Relaxed structures: F-43m GaAs(111)B on P-3m1 SrZn2P2(0001)

4 cells of GaAs(111)B on 4 of SrZn2P2(0001), with [01-1] along [11-20]; the film is strained by +1.8% and +1.8% in the plane and −0.7% along its normal. The learned potential PET-MAD placed the film on the substrate, for up to three pairs of terminations. DFT then relaxed up to 6 Å on each side of the interface, with the rest of the substrate held and the rest of the film rigid, and the same atoms of each slab alone.

The interface (28 As, 28 Ga, 32 P, 16 Sr and 32 Zn atoms), relaxed in r2SCAN+rVV10:
136
Lattice="8.1361 0 0 -4.0681 7.0461 0 0 0 64" pbc="T T F"
Zn 2.032 1.176 7.747
Zn 6.1 1.176 7.747
Zn -0.002 4.699 7.747
Zn 4.066 4.699 7.747
P -0.003 2.349 8.095
P 4.065 2.349 8.095
P -2.037 5.872 8.095
P 2.031 5.872 8.095
Sr 4.066 0.001 10.161
Sr 8.134 0.001 10.161
Sr 2.032 3.524 10.161
Sr 6.1 3.524 10.161
P 2.033 1.174 12.096
P 6.101 1.174 12.096
P -0.001 4.697 12.096
P 4.067 4.697 12.096
Zn 0 2.349 12.76
Zn 4.068 2.349 12.76
Zn -2.034 5.872 12.76
Zn 2.034 5.872 12.76
Zn 2.034 1.174 14.603
Zn 6.102 1.174 14.603
Zn 0 4.697 14.603
Zn 4.068 4.697 14.603
P 0 2.349 15.27
P 4.068 2.349 15.27
P -2.034 5.872 15.27
P 2.034 5.872 15.27
Sr 0 0 17.221
Sr 4.068 0 17.221
Sr -2.034 3.523 17.221
Sr 2.034 3.523 17.221
P 2.034 1.174 19.172
P 6.102 1.174 19.172
P 0 4.697 19.172
P 4.068 4.697 19.172
Zn 0 2.349 19.839
Zn 4.068 2.349 19.839
Zn -2.034 5.872 19.839
Zn 2.034 5.872 19.839
Zn 2.034 1.174 21.682
Zn 6.102 1.174 21.682
Zn 0 4.697 21.682
Zn 4.068 4.697 21.682
P 0 2.349 22.349
P 4.068 2.349 22.349
P -2.034 5.872 22.349
P 2.034 5.872 22.349
Sr 0 0 24.3
Sr 4.068 0 24.3
Sr -2.034 3.523 24.3
Sr 2.034 3.523 24.3
P 2.034 1.174 26.251
P 6.102 1.174 26.251
P 0 4.697 26.251
P 4.068 4.697 26.251
Zn 0 2.349 26.918
Zn 4.068 2.349 26.918
Zn -2.034 5.872 26.918
Zn 2.034 5.872 26.918
Zn 2.034 1.174 28.761
Zn 6.102 1.174 28.761
Zn 0 4.697 28.761
Zn 4.068 4.697 28.761
P 0 2.344 29.425
P 4.076 2.344 29.425
P -2.031 5.87 29.407
P 2.038 5.874 29.425
Sr 2.035 3.523 31.374
Sr -2.033 3.572 31.381
Sr -4.027 7.022 31.386
Sr -0.042 7.02 31.381
P 6.09 1.181 33.188
P 2.03 1.153 33.373
P -0.027 4.713 33.362
P 4.085 4.711 33.373
Zn 0.161 2.448 33.998
Zn 3.919 2.435 33.987
Zn 2.029 5.684 33.998
Zn -2.034 5.871 34.093
Ga 6.119 1.166 35.418
As -2.045 5.88 36.585
As -0.091 2.305 36.667
As 4.156 2.299 36.65
As 2.027 5.975 36.667
Ga 2.033 3.525 37.323
Ga -2.046 3.627 37.558
Ga -3.996 7.006 37.562
Ga -0.095 7.006 37.558
As 2.019 3.533 39.851
As 4.047 0.009 39.991
As 8.125 0.008 39.994
As 6.086 3.539 39.99
Ga 2.016 1.187 40.743
Ga 6.084 1.187 40.743
Ga -0.018 4.71 40.743
Ga 4.05 4.71 40.743
As 2.016 1.187 43.192
As 6.084 1.187 43.192
As -0.018 4.71 43.192
As 4.05 4.71 43.192
Ga -0.018 2.361 43.981
Ga 4.05 2.361 43.981
Ga -2.052 5.884 43.981
Ga 2.016 5.884 43.981
As -0.018 2.361 46.431
As 4.05 2.361 46.431
As -2.052 5.884 46.431
As 2.016 5.884 46.431
Ga 4.05 0.012 47.22
Ga 8.118 0.012 47.22
Ga 2.016 3.535 47.22
Ga 6.084 3.535 47.22
As 4.05 0.012 49.669
As 8.118 0.012 49.669
As 2.016 3.535 49.669
As 6.084 3.535 49.669
Ga 2.016 1.187 50.459
Ga 6.084 1.187 50.459
Ga -0.018 4.71 50.459
Ga 4.05 4.71 50.459
As 2.019 1.186 52.902
As 6.087 1.193 52.9
As -0.021 4.708 52.901
As 4.057 4.706 52.9
Ga -0.018 2.364 53.735
Ga 4.057 2.363 53.736
Ga -2.05 5.879 53.739
Ga 2.019 5.885 53.663
As -0.24 2.485 56.219
As 4.28 2.486 56.222
As -2.049 5.617 56.225
As 2.019 5.879 56.161
Ga 0.145 0.099 56.3
Ga 3.896 0.098 56.299
Ga 2.02 3.349 56.297

The strained slab of F-43m GaAs(111)B alone (28 As and 28 Ga atoms), relaxed in r2SCAN+rVV10:
56
Lattice="8.1361 0 0 -4.0681 7.0461 0 0 0 34.56" pbc="T T F"
Ga 6.124 1.167 6.879
As -2.039 5.879 7.824
As -0.11 2.294 8.114
As 4.202 2.276 8.111
As 2.031 6.001 8.113
Ga 2.047 3.521 8.553
Ga -2.032 3.697 8.945
Ga -3.929 6.97 8.95
Ga -0.145 6.963 8.944
As 2.036 3.526 11.155
As 0.002 0.003 11.377
As 4.062 0.003 11.371
As -2.036 3.533 11.371
Ga 2.03 1.18 12.102
Ga 6.098 1.18 12.102
Ga -0.004 4.704 12.102
Ga 4.064 4.704 12.102
As 2.03 1.181 14.551
As 6.098 1.181 14.551
As -0.004 4.704 14.551
As 4.064 4.704 14.551
Ga -0.004 2.355 15.341
Ga 4.064 2.355 15.341
Ga -2.038 5.878 15.341
Ga 2.03 5.878 15.341
As -0.004 2.355 17.79
As 4.064 2.355 17.79
As -2.038 5.878 17.79
As 2.03 5.878 17.79
Ga -0.004 0.006 18.579
Ga 4.064 0.006 18.579
Ga -2.038 3.529 18.579
Ga 2.03 3.529 18.579
As -0.004 0.006 21.028
As 4.064 0.006 21.028
As -2.038 3.529 21.028
As 2.03 3.529 21.028
Ga 2.03 1.18 21.818
Ga 6.098 1.18 21.818
Ga -0.004 4.704 21.818
Ga 4.064 4.704 21.818
As 2.033 1.18 24.261
As 6.101 1.187 24.259
As -0.006 4.701 24.26
As 4.071 4.7 24.259
Ga 2.033 5.879 25.023
Ga -0.004 2.357 25.094
Ga 4.071 2.357 25.095
Ga -2.036 5.873 25.098
As 2.033 5.873 27.52
As -0.226 2.479 27.578
As 4.294 2.479 27.581
As -2.035 5.611 27.584
Ga 0.159 0.093 27.659
Ga 3.91 0.092 27.658
Ga 2.034 3.343 27.657

The interface (28 As, 28 Ga, 32 P, 16 Sr and 32 Zn atoms), relaxed in r2SCAN+rVV10:
136
Lattice="8.1361 0 0 -4.0681 7.0461 0 0 0 67.2" pbc="T T F"
Zn 2.032 1.176 7.654
Zn 6.1 1.176 7.654
Zn -0.002 4.699 7.654
Zn 4.066 4.699 7.654
P -0.003 2.349 8.002
P 4.065 2.349 8.002
P -2.037 5.872 8.002
P 2.031 5.872 8.002
Sr 4.066 0.001 10.068
Sr 8.134 0.001 10.068
Sr 2.032 3.524 10.068
Sr 6.1 3.524 10.068
P 2.033 1.174 12.003
P 6.101 1.174 12.003
P -0.001 4.697 12.003
P 4.067 4.697 12.003
Zn 0 2.349 12.667
Zn 4.068 2.349 12.667
Zn -2.034 5.872 12.667
Zn 2.034 5.872 12.667
Zn 2.034 1.174 14.51
Zn 6.102 1.174 14.51
Zn 0 4.697 14.51
Zn 4.068 4.697 14.51
P 0 2.349 15.177
P 4.068 2.349 15.177
P -2.034 5.872 15.177
P 2.034 5.872 15.177
Sr 0 0 17.128
Sr 4.068 0 17.128
Sr -2.034 3.523 17.128
Sr 2.034 3.523 17.128
P 2.034 1.174 19.079
P 6.102 1.174 19.079
P 0 4.697 19.079
P 4.068 4.697 19.079
Zn 0 2.349 19.746
Zn 4.068 2.349 19.746
Zn -2.034 5.872 19.746
Zn 2.034 5.872 19.746
Zn 2.034 1.174 21.589
Zn 6.102 1.174 21.589
Zn 0 4.697 21.589
Zn 4.068 4.697 21.589
P 0 2.349 22.256
P 4.068 2.349 22.256
P -2.034 5.872 22.256
P 2.034 5.872 22.256
Sr 0 0 24.207
Sr 4.068 0 24.207
Sr -2.034 3.523 24.207
Sr 2.034 3.523 24.207
P 2.034 1.174 26.158
P 6.102 1.174 26.158
P 0 4.697 26.158
P 4.068 4.697 26.158
Zn 0 2.349 26.825
Zn 4.068 2.349 26.825
Zn -2.034 5.872 26.825
Zn 2.034 5.872 26.825
Zn 2.034 1.174 28.668
Zn 6.102 1.174 28.668
Zn 0 4.697 28.668
Zn 4.068 4.697 28.668
P 0.006 2.345 29.316
P 4.082 2.346 29.315
P -2.024 5.861 29.315
P 2.044 5.866 29.312
Sr 0.017 0.004 31.312
Sr 4.061 0.004 31.312
Sr 2.039 3.507 31.312
Sr -2.028 3.52 31.36
P 2.03 1.178 33.235
P 6.099 1.164 33.283
P 0.008 4.707 33.282
P 4.056 4.706 33.297
Zn 2.045 5.865 33.697
Zn 0.033 2.331 33.873
Zn 4.061 2.323 33.87
Zn -2.014 5.892 33.87
As -0.062 2.394 36.391
As 4.124 2.385 36.387
As -2.029 5.819 36.387
Ga 0.36 0.218 37.37
Ga 3.682 0.233 37.382
Ga 2.034 3.117 37.37
Ga -2.041 3.537 37.36
As 4.075 0.006 39.786
As 8.121 0.007 39.782
As -2.039 3.536 39.805
As 2.029 3.549 39.781
Ga 2.028 1.189 40.572
Ga 6.097 1.202 40.571
Ga -0.017 4.703 40.571
Ga 4.075 4.704 40.57
As 2.019 1.191 43.036
As 6.087 1.191 43.036
As -0.015 4.714 43.036
As 4.053 4.714 43.036
Ga -0.015 2.365 43.825
Ga 4.053 2.365 43.825
Ga -2.049 5.888 43.825
Ga 2.019 5.888 43.825
As -0.015 2.365 46.275
As 4.053 2.365 46.275
As -2.049 5.888 46.275
As 2.019 5.888 46.275
Ga 4.053 0.016 47.064
Ga 8.121 0.016 47.064
Ga 2.019 3.54 47.064
Ga 6.087 3.54 47.064
As 4.053 0.017 49.513
As 8.121 0.017 49.513
As 2.019 3.54 49.513
As 6.087 3.54 49.513
Ga 2.019 1.191 50.303
Ga 6.087 1.191 50.303
Ga -0.015 4.714 50.303
Ga 4.053 4.714 50.303
As 2.019 1.191 52.752
As 6.087 1.191 52.752
As -0.015 4.714 52.752
As 4.053 4.714 52.752
Ga -0.016 2.366 53.515
Ga 4.054 2.361 53.517
Ga -2.047 5.89 53.512
Ga 2.014 5.891 53.52
As 4.058 2.222 56.044
As -1.929 5.95 56.034
As -0.011 2.36 56.087
As 1.907 5.949 56.052
Ga 2.095 3.574 56.383
Ga 6.02 3.576 56.374
Ga 4.058 6.975 56.381
Ga 4.05 0.009 57.333
As 3.946 0.008 59.593

The strained slab of F-43m GaAs(111)B alone (28 As and 28 Ga atoms), relaxed in r2SCAN+rVV10:
56
Lattice="8.1361 0 0 -4.0681 7.0461 0 0 0 38.4" pbc="T T F"
As -0.055 2.391 7.595
As 4.14 2.379 7.597
As -2.016 5.81 7.597
Ga 0.485 0.279 8.646
Ga 2.044 2.98 8.646
Ga 3.599 0.281 8.656
Ga -2.028 3.53 8.65
As 2.037 3.565 11.037
As 0.035 7.036 11.044
As 4.043 7.038 11.037
As -2.032 3.532 11.086
Ga 2.037 1.183 11.818
Ga 6.106 1.204 11.833
Ga -0.014 4.695 11.833
Ga 4.086 4.697 11.832
As 2.032 1.186 14.29
As 6.1 1.186 14.29
As -0.002 4.709 14.29
As 4.066 4.709 14.29
Ga -0.002 2.36 15.079
Ga 4.066 2.36 15.079
Ga -2.036 5.883 15.079
Ga 2.032 5.883 15.079
As -0.002 2.36 17.528
As 4.066 2.36 17.528
As -2.036 5.883 17.528
As 2.032 5.883 17.528
Ga -0.002 0.011 18.318
Ga 4.066 0.011 18.318
Ga -2.036 3.534 18.318
Ga 2.032 3.534 18.318
As -0.002 0.011 20.767
As 4.066 0.011 20.767
As -2.036 3.534 20.767
As 2.032 3.534 20.767
Ga 2.032 1.186 21.557
Ga 6.1 1.186 21.557
Ga -0.002 4.709 21.557
Ga 4.066 4.709 21.557
As 2.032 1.186 24.006
As 6.1 1.186 24.006
As -0.002 4.709 24.006
As 4.066 4.709 24.006
Ga -0.003 2.361 24.769
Ga 4.066 2.356 24.771
Ga -2.034 5.885 24.766
Ga 2.027 5.886 24.774
As 4.071 2.217 27.298
As 0.002 2.355 27.341
As -1.917 5.945 27.288
As 1.919 5.944 27.306
Ga 2.108 3.569 27.637
Ga 6.033 3.57 27.628
Ga 4.071 6.97 27.635
Ga 4.063 0.004 28.587
As 3.959 0.003 30.847
